Relaxed structures: HfS2 on MoSe2

In the stack, the two sheets are strained by up to about 3% to share a cell.

The stack (Hf7Mo9S14Se18), relaxed in r2SCAN+rVV10:
48
Lattice="9.7634 0 0 -4.8817 8.4553 0 0 0 23.6526" pbc="T T F"
Se 0.001 1.878 6.98
Se 3.255 1.879 6.98
Se 6.509 1.879 6.981
Se -1.628 4.697 6.979
Se 1.628 4.698 6.979
Se 4.882 4.697 6.981
Se -3.255 7.516 6.981
Se -0.001 7.517 6.98
Se 3.254 7.516 6.981
Mo 0 0 8.661
Mo 3.253 0.001 8.66
Mo 6.508 0 8.66
Mo -1.627 2.816 8.658
Mo 1.629 2.819 8.658
Mo 4.882 2.819 8.661
Mo -3.255 5.636 8.66
Mo -0.001 5.637 8.656
Mo 3.255 5.638 8.659
Se 0.004 1.88 10.337
Se 3.256 1.881 10.341
Se 6.51 1.878 10.342
Se -1.626 4.693 10.333
Se 1.627 4.701 10.33
Se 4.881 4.698 10.342
Se -3.255 7.514 10.342
Se -0.004 7.515 10.336
Se 3.252 7.518 10.341
S 2.401 0.571 13.802
S 8.675 1.781 13.804
S 5.191 2.987 13.801
S 1.704 4.193 13.811
S -1.782 5.408 13.809
S 4.496 6.612 13.801
S 1.012 7.821 13.805
Hf 0.31 0.17 15.214
Hf 6.586 1.377 15.215
Hf 3.1 2.586 15.215
Hf -0.388 3.793 15.216
Hf 5.889 5.001 15.214
Hf 2.403 6.211 15.215
Hf -1.086 7.418 15.215
S 4.494 0.976 16.626
S 1.007 2.183 16.625
S 7.283 3.391 16.626
S 3.798 4.6 16.626
S 0.31 5.808 16.625
S -3.177 7.015 16.626
S 3.1 8.222 16.626
